Relaxed structures from a DFT study of interstitial F at the threading mixed (a+c) dislocation in GaN (P63mc)

They can include metastable forms and reference structures, such as a clean host or a free molecule. Learned potentials proposed many of the starting structures, and made any amorphous part.

The defect in the dipole's cell (FGa336N336, charge +1), relaxed in r2SCAN:
673
Lattice="19.2073 -19.3712 2.4399 18.9034 19.3712 -3.2153 0 0 10.3674" pbc="T T T"
N 16.959 11.996 -1.863
N 21.711 9.218 -1.778
N 20.174 11.986 -1.757
N 23.341 11.996 -1.795
N 15.488 14.838 -1.803
N 18.737 14.766 -1.653
N 21.929 14.761 -1.635
Ga 28.022 7.495 -1.491
Ga 13.68 10.165 -1.547
Ga 26.447 10.174 -1.373
N 20.644 17.531 -1.426
N 17.471 17.562 -1.427
Ga 16.896 10.119 -1.274
Ga 15.346 12.942 -1.312
Ga 24.902 7.434 -1.201
Ga 23.299 10.162 -1.181
Ga 24.942 12.917 -1.188
Ga 26.557 4.731 -1.125
Ga 18.543 7.354 -1.142
Ga 21.75 7.393 -1.088
Ga 20.116 10.134 -1.149
Ga 18.581 12.896 -1.124
Ga 21.78 12.906 -1.089
Ga 17.169 15.692 -0.989
Ga 20.318 4.618 -0.916
Ga 23.481 4.655 -0.942
Ga 20.372 15.669 -0.933
Ga 28.382 2.106 -0.789
N 31.04 2.324 -0.818
Ga 25.37 1.915 -0.692
Ga 19.105 18.449 -0.704
Ga 35.47 0.973 -0.616
Ga 19.121 1.826 -0.627
Ga 22.26 1.869 -0.635
Ga 30.292 -0.415 -0.467
Ga 32.508 1.244 -0.436
N 32.579 4.766 -0.402
Ga 24.201 -0.892 -0.33
Ga 27.333 -0.809 -0.346
N 7.092 4.647 -0.28
Ga 12.85 0.536 -0.13
Ga 34.205 3.792 -0.106
N 10.362 4.581 -0.112
N 8.869 7.405 -0.063
Ga 26.207 -3.634 0.018
Ga 9.889 0.841 0.03
Ga 6.748 0.911 0.039
N 31.324 -4.39 0.147
Ga 3.6 0.918 0.054
N 10.528 10.219 0.101
Ga 29.493 -3.542 0.242
N 12.122 7.332 0.222
Ga 16.793 -3.798 0.31
Ga 5.461 3.699 0.264
Ga 8.665 3.667 0.331
Ga 31.079 3.786 0.437
N 13.723 4.412 0.406
N 29.517 4.857 0.352
N 27.99 7.48 0.448
N 13.724 10.187 0.426
Ga 7.219 6.474 0.454
Ga 11.933 3.576 0.559
Ga 10.433 6.418 0.641
N 15.328 7.29 0.592
N 26.407 10.186 0.572
Ga 31.277 -6.295 0.74
N 12.205 -4.767 0.719
N 24.888 7.423 0.743
N 16.918 10.128 0.692
N 15.379 12.971 0.657
Ga 15.4 -6.582 0.825
N 26.569 4.697 0.811
N 18.562 7.336 0.821
N 20.115 10.138 0.808
N 23.278 10.169 0.769
N 18.576 12.92 0.836
N 24.897 12.947 0.761
N 10.644 -7.43 0.877
N 17.12 4.509 0.924
Ga 29.625 6.632 0.944
N 21.755 7.379 0.866
Ga 12.084 9.21 0.869
N 21.753 12.93 0.864
N 33.491 -1.679 1.025
N 20.35 4.586 1.044
N 23.505 4.628 1.008
Ga 13.674 6.293 1.019
N 17.141 15.728 0.972
N 20.33 15.705 1.023
N 28.605 2.03 1.138
Ga 28.019 9.285 1.067
Ga 13.701 12.055 1.081
N 7.552 -7.384 1.23
Ga 13.847 -4.057 1.179
Ga 15.279 9.177 1.191
Ga 12.278 -6.577 1.327
N 9.227 -4.665 1.262
Ga 33.137 -3.555 1.258
N 35.452 1.007 1.343
N 16.004 1.64 1.348
N 19.156 1.783 1.331
N 22.311 1.838 1.321
N 25.459 1.882 1.258
Ga 26.5 6.545 1.315
Ga 24.878 9.255 1.34
N 19.048 18.493 1.25
N 30.318 -0.472 1.44
Ga 28.172 3.86 1.428
Ga 16.949 6.403 1.403
Ga 18.511 9.202 1.404
Ga 16.94 11.981 1.354
Ga 23.343 11.994 1.439
Ga 15.468 14.794 1.408
Ga 10.693 -9.226 1.497
N 6.164 -4.608 1.492
N 32.42 1.216 1.478
Ga 20.184 6.455 1.546
Ga 23.364 6.486 1.517
Ga 21.716 9.229 1.453
Ga 20.162 11.978 1.47
N 11.203 -1.985 1.559
N 24.236 -0.923 1.624
N 27.363 -0.843 1.598
Ga 15.594 3.513 1.58
Ga 18.714 14.745 1.569
Ga 21.911 14.747 1.594
N 8.064 -1.85 1.68
N 14.762 -1.368 1.699
N 17.9 -1.058 1.717
N 21.077 -0.965 1.656
Ga 18.797 3.655 1.741
Ga 25.112 3.742 1.679
Ga 9.165 -6.501 1.775
Ga 10.832 -3.822 1.844
N 4.906 -1.834 1.759
Ga 35.165 -0.861 1.759
N 12.832 0.568 1.8
Ga 21.978 3.702 1.765
N 34.177 3.844 1.815
Ga 17.441 17.535 1.794
Ga 20.613 17.512 1.801
N 23.032 -3.711 1.939
Ga 32.125 -0.616 1.942
N 19.874 -3.751 2.015
N 26.239 -3.667 1.978
N 3.619 0.941 2.009
N 6.771 0.94 1.994
N 9.904 0.884 1.981
Ga 23.94 0.95 2.039
Ga 27.128 1.044 1.965
Ga 30.436 1.579 2.002
N 23.087 -14.719 2.124
Ga 7.77 -3.708 2.13
Ga 17.66 0.83 2.099
Ga 20.787 0.91 2.073
N 19.924 -14.714 2.192
N 21.627 -6.486 2.184
N 24.821 -6.455 2.167
N 16.772 -3.884 2.248
N 29.501 -3.52 2.178
Ga 14.653 0.576 2.245
Ga 33.978 1.991 2.183
N 5.484 3.723 2.222
N 21.642 -11.975 2.268
N 24.838 -11.961 2.251
N 23.276 -9.221 2.258
N 26.495 -9.188 2.319
N 28.064 -6.383 2.321
Ga 4.638 -3.692 2.253
Ga 29.041 -1.626 2.329
N 8.696 3.702 2.294
N 16.812 -14.644 2.381
N 18.486 -11.961 2.427
N 20.1 -9.243 2.354
N 18.475 -6.54 2.367
Ga 19.549 -1.886 2.434
Ga 22.708 -1.841 2.377
Ga 25.87 -1.787 2.369
Ga 12.879 -1.401 2.402
Ga 9.71 -1.002 2.382
N 31.043 3.665 2.393
N 7.242 6.494 2.414
Ga 19.671 -18.454 2.534
Ga 16.389 -2.038 2.528
Ga 3.362 -0.924 2.491
Ga 6.53 -0.93 2.45
N 11.967 3.6 2.518
N 16.938 -9.259 2.612
N 10.469 6.436 2.607
Ga 21.5 -15.679 2.727
N 15.329 -11.942 2.739
N 31.347 -6.283 2.717
Ga 21.49 -4.622 2.684
Ga 24.666 -4.581 2.661
Ga 11.569 1.701 2.713
Ga 2.08 1.85 2.741
Ga 8.396 1.82 2.725
Ga 5.232 1.853 2.714
Ga 18.369 -15.666 2.843
Ga 23.241 -7.368 2.84
N 15.342 -6.561 2.764
Ga 27.927 -4.478 2.784
Ga 32.628 4.625 2.759
N 12.12 9.206 2.842
Ga 20.076 -12.91 2.94
Ga 23.235 -12.901 2.852
Ga 21.704 -10.148 2.935
Ga 24.882 -10.119 2.909
Ga 20.091 -7.407 2.946
Ga 26.447 -7.317 2.896
Ga 18.388 -4.685 2.852
Ga 7.112 4.619 2.942
N 29.564 6.506 2.872
Ga 28.089 -10.106 3.036
N 13.789 -9.239 3.003
N 13.728 -3.781 2.998
N 13.735 6.303 2.997
N 27.977 9.229 3.007
Ga 18.558 -10.156 3.113
Ga 29.678 -7.264 3.143
Ga 10.367 4.536 3.101
N 13.72 12.075 3.054
Ga 16.947 -12.87 3.169
N 12.2 -11.894 3.196
Ga 16.969 -7.441 3.229
N 33.13 -3.528 3.221
Ga 8.857 7.386 3.154
N 15.308 9.179 3.163
N 12.216 -6.527 3.267
Ga 15.318 -4.723 3.322
N 26.45 6.492 3.258
N 24.853 9.233 3.286
Ga 10.492 10.2 3.313
N 16.957 12.002 3.321
Ga 15.412 -10.149 3.44
N 10.639 -9.206 3.438
Ga 31.385 -4.43 3.381
N 28.104 3.764 3.365
N 16.976 6.384 3.369
Ga 12.082 7.304 3.431
N 18.524 9.2 3.365
N 21.711 9.219 3.406
N 20.172 11.99 3.427
N 23.34 11.996 3.389
N 15.485 14.851 3.381
N 15.534 3.523 3.519
Ga 29.759 4.684 3.501
N 20.177 6.431 3.503
N 23.337 6.453 3.467
N 18.731 14.777 3.532
N 21.927 14.764 3.549
Ga 13.813 -12.833 3.585
N 25.064 3.689 3.626
Ga 13.756 4.42 3.64
Ga 13.68 10.167 3.636
Ga 13.842 -7.443 3.663
N 9.106 -6.464 3.719
N 35.105 -0.819 3.717
N 18.76 3.624 3.699
N 21.938 3.66 3.719
Ga 28.054 7.434 3.687
N 10.736 -3.74 3.78
Ga 15.295 7.294 3.802
Ga 26.457 10.157 3.811
N 20.634 17.539 3.758
N 17.446 17.59 3.757
Ga 12.272 -10.104 3.863
N 32.079 -0.583 3.889
N 27.048 0.972 3.921
N 30.259 1.345 3.939
Ga 16.895 10.121 3.91
Ga 15.344 12.946 3.874
Ga 12.352 -4.727 3.965
N 17.613 0.787 4.048
N 20.737 0.86 4.026
N 23.881 0.896 3.992
Ga 18.544 7.354 4.042
Ga 24.913 7.427 3.98
Ga 20.116 10.136 4.035
Ga 23.302 10.16 4.002
Ga 24.944 12.912 3.996
Ga 10.711 -7.414 4.123
N 7.703 -3.659 4.077
N 33.868 2.087 4.123
Ga 17.076 4.558 4.138
Ga 26.612 4.726 4.057
Ga 21.754 7.392 4.096
Ga 18.579 12.903 4.059
Ga 21.78 12.908 4.094
N 4.583 -3.652 4.205
Ga 33.477 -1.738 4.24
N 14.615 0.547 4.178
Ga 23.498 4.654 4.24
Ga 17.165 15.708 4.195
N 22.658 -1.892 4.331
N 25.822 -1.846 4.325
N 28.96 -1.743 4.299
N 12.825 -1.328 4.337
N 9.649 -0.95 4.342
Ga 28.55 2.081 4.344
Ga 20.324 4.618 4.268
Ga 20.37 15.673 4.251
N 19.499 -1.941 4.388
N 3.303 -0.881 4.446
N 6.468 -0.883 4.406
N 19.677 -18.427 4.49
Ga 7.578 -7.383 4.474
Ga 9.257 -4.691 4.506
N 16.387 -2.117 4.478
Ga 32.177 1.292 4.5
Ga 22.279 1.87 4.545
Ga 25.427 1.917 4.471
Ga 19.096 18.455 4.484
N 21.441 -4.663 4.636
N 24.64 -4.617 4.62
Ga 35.354 0.969 4.587
Ga 15.981 1.713 4.571
Ga 19.128 1.825 4.556
N 21.514 -15.658 4.68
Ga 6.157 -4.622 4.729
Ga 30.306 -0.516 4.651
N 11.504 1.786 4.671
N 2.01 1.89 4.694
N 5.178 1.894 4.668
N 8.352 1.869 4.681
N 32.578 4.764 4.729
N 18.367 -15.643 4.793
N 23.243 -12.886 4.806
N 23.222 -7.384 4.794
N 18.311 -4.744 4.797
N 27.919 -4.54 4.755
Ga 11.151 -2.073 4.793
Ga 27.342 -0.803 4.828
N 20.066 -12.898 4.889
N 21.689 -10.147 4.886
N 24.888 -10.116 4.867
N 20.047 -7.428 4.893
N 26.452 -7.335 4.861
Ga 8.031 -1.883 4.908
Ga 14.734 -1.286 4.937
Ga 17.878 -0.997 4.94
Ga 21.049 -0.926 4.883
Ga 24.205 -0.887 4.854
N 7.09 4.646 4.904
N 28.115 -10.105 5.002
Ga 4.875 -1.854 4.988
Ga 34.195 3.818 5.024
N 16.919 -12.86 5.109
N 18.522 -10.16 5.057
N 29.719 -7.278 5.117
Ga 12.85 0.537 5.054
N 10.361 4.58 5.072
N 8.868 7.404 5.121
N 16.9 -7.476 5.171
Ga 19.858 -3.712 5.247
Ga 23.005 -3.678 5.166
Ga 26.206 -3.632 5.198
Ga 9.887 0.842 5.214
Ga 3.582 0.919 5.238
Ga 6.742 0.913 5.223
Ga 18.157 -17.507 5.26
N 15.201 -4.817 5.26
N 31.319 -4.38 5.326
N 10.528 10.218 5.285
Ga 19.976 -14.749 5.427
Ga 23.124 -14.746 5.354
N 15.356 -10.174 5.381
Ga 21.624 -6.461 5.416
Ga 24.801 -6.429 5.393
Ga 29.473 -3.547 5.416
Ga 5.457 3.699 5.448
N 12.123 7.331 5.405
N 13.758 -12.876 5.515
Ga 21.671 -11.985 5.501
Ga 24.848 -11.972 5.477
Ga 23.281 -9.212 5.488
Ga 26.479 -9.186 5.54
Ga 28.022 -6.373 5.539
Ga 16.79 -3.802 5.495
Ga 8.663 3.667 5.515
N 29.716 4.643 5.506
Ga 16.881 -14.699 5.62
Ga 20.124 -9.236 5.591
N 13.765 -7.486 5.603
Ga 18.494 -6.513 5.607
N 13.723 4.412 5.59
Ga 7.218 6.474 5.637
N 28.026 7.416 5.625
N 13.725 10.186 5.609
Ga 18.535 -11.982 5.665
Ga 11.932 3.576 5.742
Ga 31.341 3.722 5.743
N 12.205 -10.153 5.803
Ga 10.433 6.417 5.825
N 15.329 7.29 5.775
N 26.424 10.162 5.755
N 15.376 12.981 5.841
Ga 16.983 -9.273 5.852
Ga 31.275 -6.291 5.919
N 12.202 -4.777 5.902
N 24.904 7.411 5.928
N 16.918 10.13 5.876
N 24.903 12.937 5.944
Ga 15.395 -11.992 5.978
Ga 15.398 -6.591 6.01
N 26.616 4.682 6
Ga 29.659 6.508 6.041
N 18.564 7.336 6.005
N 21.761 7.377 6.05
N 20.118 10.137 5.991
N 23.285 10.164 5.952
N 18.578 12.918 6.018
N 21.756 12.926 6.048
N 10.645 -7.446 6.063
N 17.122 4.509 6.108
Ga 12.084 9.209 6.053
Ga 13.845 -9.276 6.246
N 33.481 -1.644 6.221
N 20.354 4.586 6.227
N 23.518 4.626 6.191
Ga 13.675 6.293 6.203
Ga 28.038 9.243 6.235
N 17.144 15.727 6.153
N 20.333 15.702 6.206
N 28.561 1.972 6.3
Ga 13.703 12.052 6.266
Ga 12.29 -11.945 6.445
N 7.554 -7.394 6.417
N 9.227 -4.67 6.446
Ga 13.845 -4.068 6.362
Ga 33.121 -3.571 6.426
N 25.448 1.877 6.429
N 31.941 1.951 6.373
Ga 15.28 9.176 6.375
N 19.06 18.491 6.437
Ga 12.277 -6.588 6.512
N 35.287 1.054 6.546
N 16.004 1.64 6.531
N 19.155 1.783 6.514
N 22.308 1.838 6.501
Ga 26.515 6.529 6.498
Ga 24.886 9.247 6.521
Ga 16.939 11.984 6.538
N 30.338 -0.559 6.602
Ga 28.22 3.818 6.561
Ga 16.95 6.403 6.587
Ga 18.512 9.203 6.587
Ga 21.719 9.227 6.636
Ga 23.347 11.99 6.622
Ga 15.464 14.806 6.595
Ga 10.699 -9.247 6.68
N 6.164 -4.61 6.677
N 11.203 -1.988 6.742
Ga 20.187 6.455 6.729
Ga 23.371 6.484 6.698
Ga 20.164 11.976 6.653
N 21.078 -0.964 6.841
N 24.238 -0.922 6.81
N 27.37 -0.851 6.786
Ga 15.594 3.514 6.763
Ga 25.127 3.737 6.849
Ga 18.717 14.74 6.753
Ga 21.913 14.743 6.778
N 8.062 -1.852 6.864
N 4.901 -1.833 6.943
N 14.763 -1.366 6.883
N 17.901 -1.057 6.901
Ga 18.799 3.655 6.923
Ga 21.984 3.703 6.946
Ga 9.168 -6.508 6.958
Ga 10.832 -3.826 7.027
Ga 35.15 -0.838 6.967
N 12.831 0.567 6.984
N 34.122 3.927 6.991
Ga 17.458 17.522 6.983
Ga 20.621 17.506 6.986
N 23.032 -3.711 7.122
Ga 27.066 1.027 7.15
Ga 30.199 1.321 7.103
N 18.058 -17.46 7.217
N 19.874 -3.751 7.198
N 26.236 -3.673 7.16
Ga 32.057 -0.845 7.179
N 3.6 0.943 7.193
N 6.764 0.939 7.177
N 9.901 0.882 7.165
Ga 23.927 0.951 7.22
N 23.083 -14.72 7.308
Ga 7.771 -3.711 7.314
Ga 17.659 0.83 7.282
Ga 20.785 0.911 7.256
Ga 33.784 2.085 7.327
N 19.918 -14.718 7.377
N 24.837 -11.963 7.435
N 23.276 -9.222 7.441
N 21.626 -6.486 7.367
N 24.82 -6.457 7.351
N 16.77 -3.885 7.432
Ga 4.638 -3.693 7.437
N 29.485 -3.53 7.353
Ga 14.652 0.576 7.429
N 5.479 3.722 7.405
N 21.64 -11.976 7.452
N 20.1 -9.244 7.538
N 26.494 -9.19 7.502
N 18.475 -6.54 7.55
N 28.063 -6.389 7.505
N 8.693 3.702 7.477
N 16.818 -14.646 7.564
N 18.487 -11.962 7.609
Ga 19.55 -1.885 7.617
Ga 22.708 -1.842 7.561
Ga 25.865 -1.796 7.553
Ga 29.001 -1.674 7.551
Ga 12.88 -1.404 7.585
Ga 9.71 -1.004 7.566
Ga 6.529 -0.931 7.634
N 7.24 6.493 7.597
Ga 19.627 -18.453 7.719
Ga 16.39 -2.038 7.711
Ga 3.358 -0.923 7.676
N 11.966 3.599 7.701
F 31.064 4.232 7.696
N 16.938 -9.259 7.794
Ga 24.664 -4.584 7.845
N 10.468 6.436 7.791
Ga 21.494 -15.68 7.91
N 15.335 -11.944 7.921
N 15.338 -6.564 7.948
N 31.349 -6.286 7.897
Ga 21.49 -4.622 7.868
Ga 11.567 1.7 7.897
Ga 8.393 1.82 7.908
Ga 2.057 1.851 7.921
Ga 5.224 1.853 7.896
Ga 18.361 -15.672 8.023
Ga 23.234 -12.902 8.036
Ga 23.24 -7.369 8.023
Ga 18.387 -4.684 8.035
Ga 27.92 -4.491 7.971
N 29.538 6.572 7.993
N 12.119 9.205 8.025
Ga 20.074 -12.913 8.123
Ga 21.703 -10.149 8.118
Ga 24.881 -10.12 8.093
Ga 20.091 -7.407 8.129
Ga 26.445 -7.321 8.081
Ga 7.11 4.618 8.126
Ga 32.841 4.855 8.1
Ga 28.089 -10.107 8.22
N 13.783 -9.248 8.186
N 13.726 -3.783 8.179
N 13.734 6.303 8.181
N 27.969 9.259 8.178
N 13.72 12.07 8.238
Ga 18.558 -10.155 8.295
Ga 29.678 -7.268 8.327
Ga 10.366 4.535 8.285
Ga 8.856 7.385 8.338
N 15.308 9.177 8.347
Ga 16.951 -12.869 8.351
N 12.209 -11.912 8.382
Ga 16.969 -7.441 8.41
N 33.116 -3.502 8.391
N 26.448 6.499 8.446
N 12.213 -6.532 8.451
Ga 15.317 -4.724 8.506
N 28.075 3.758 8.508
N 18.525 9.199 8.549
N 24.852 9.236 8.469
Ga 10.491 10.199 8.497
Ga 15.413 -10.147 8.615
N 10.642 -9.219 8.62
Ga 31.403 -4.45 8.584
N 16.975 6.384 8.552
N 23.333 6.453 8.649
Ga 12.081 7.303 8.615
Ga 13.827 -12.84 8.732
N 15.532 3.523 8.702
N 20.175 6.431 8.686
Ga 13.839 -7.45 8.845
N 25.04 3.681 8.799
Ga 13.755 4.42 8.823
N 9.108 -6.47 8.901
N 35.134 -0.816 8.91
N 18.755 3.624 8.882
N 21.927 3.659 8.9
Ga 29.454 4.935 8.869
Ga 12.269 -10.122 9.047
N 10.736 -3.743 8.962
N 32.103 -0.482 9.032
N 30.017 1.377 9.031
Ga 15.294 7.293 8.986
Ga 12.351 -4.731 9.148
N 26.958 0.957 9.103
N 17.609 0.788 9.231
N 20.725 0.858 9.208
N 23.848 0.888 9.174
Ga 10.711 -7.424 9.305
N 7.704 -3.663 9.26
N 34.029 2.099 9.255
Ga 17.073 4.558 9.321
N 4.587 -3.657 9.388
N 14.613 0.547 9.361
N 22.655 -1.897 9.515
N 25.82 -1.855 9.507
N 28.99 -1.706 9.494
Ga 33.49 -1.699 9.457
N 12.825 -1.33 9.521
N 9.651 -0.952 9.525
N 19.499 -1.94 9.572
N 3.31 -0.884 9.63
N 6.471 -0.885 9.589
N 19.622 -18.416 9.674
Ga 7.585 -7.399 9.654
Ga 9.258 -4.696 9.689
N 16.387 -2.115 9.661
N 21.442 -4.664 9.819
N 24.641 -4.619 9.805
Ga 15.978 1.714 9.754
N 5.189 1.894 9.85
N 21.502 -15.658 9.863
Ga 6.161 -4.629 9.911
N 27.927 -4.531 9.942
N 11.505 1.786 9.854
N 2.038 1.892 9.872
N 8.356 1.869 9.864
N 18.343 -15.636 9.973
N 23.241 -12.887 9.99
N 23.223 -7.384 9.978
N 26.454 -7.333 10.045
N 18.314 -4.739 9.98
Ga 11.151 -2.075 9.976
N 20.063 -12.898 10.072
N 21.689 -10.148 10.069
N 24.888 -10.116 10.051
N 20.048 -7.427 10.076
Ga 8.034 -1.886 10.091
Ga 14.734 -1.285 10.12
Ga 17.878 -0.996 10.123
Ga 21.047 -0.927 10.067
N 18.524 -10.154 10.24
N 28.115 -10.105 10.186
Ga 4.88 -1.859 10.171
N 16.917 -12.844 10.295
N 29.72 -7.279 10.3
Ga 18.093 -17.493 10.439
N 16.905 -7.462 10.353
N 15.202 -4.809 10.443
Ga 19.86 -3.71 10.431
Ga 23.006 -3.68 10.35
Ga 23.118 -14.747 10.537
Ga 19.967 -14.749 10.613
N 15.365 -10.132 10.557
Ga 21.626 -6.46 10.6
Ga 24.802 -6.43 10.578
N 13.768 -12.775 10.681
Ga 21.671 -11.986 10.685
Ga 24.847 -11.972 10.661
Ga 23.281 -9.212 10.671
Ga 26.48 -9.185 10.725
Ga 28.026 -6.369 10.724
Ga 16.884 -14.684 10.809
Ga 20.127 -9.233 10.775
N 13.766 -7.472 10.786
Ga 18.499 -6.505 10.791
Ga 18.54 -11.974 10.851
N 12.202 -10.122 10.987
Ga 16.995 -9.252 11.037
Ga 15.422 -11.926 11.164
Ga 13.846 -9.256 11.431
Ga 12.27 -11.903 11.628
N 18.134 -17.448 12.381
